Relaxed surfaces of HgAgInS3 (C2221)

Miller indices refer to the conventional cell with roughly a = 17.1 Å, b = 5.9 Å, c = 5.9 Å. A slab's termination, or an adsorbate's site, needn't be the most stable one. Unless it was free, the lattice is the bulk crystal's, which may come from another functional.

A (100) slab (4 Ag, 4 Hg, 4 In and 12 S atoms), relaxed in r2SCAN+rVV10:
24
Lattice="5.8705 0 0 0 5.8813 0 0 0 30.9842" pbc="T T F"
Hg 0 0 8.151
S 4.13 1.555 8.299
S 1.741 4.326 8.299
Ag 0 2.941 9.62
In 2.935 0 9.847
S 1.421 1.43 11.197
S 4.449 4.451 11.197
In 0 0 12.638
Ag 2.935 2.941 12.559
S 4.463 1.502 14.007
S 1.407 4.38 14.007
Hg 2.935 0 15.351
Hg 0 2.941 15.634
S 1.528 1.439 16.978
S 4.342 4.442 16.978
In 2.935 2.941 18.346
Ag 0 0 18.426
S 4.356 1.51 19.788
S 1.514 4.371 19.788
In 0 2.941 21.137
Ag 2.935 0 21.364
S 1.195 1.385 22.685
S 4.676 4.496 22.685
Hg 2.935 2.941 22.833
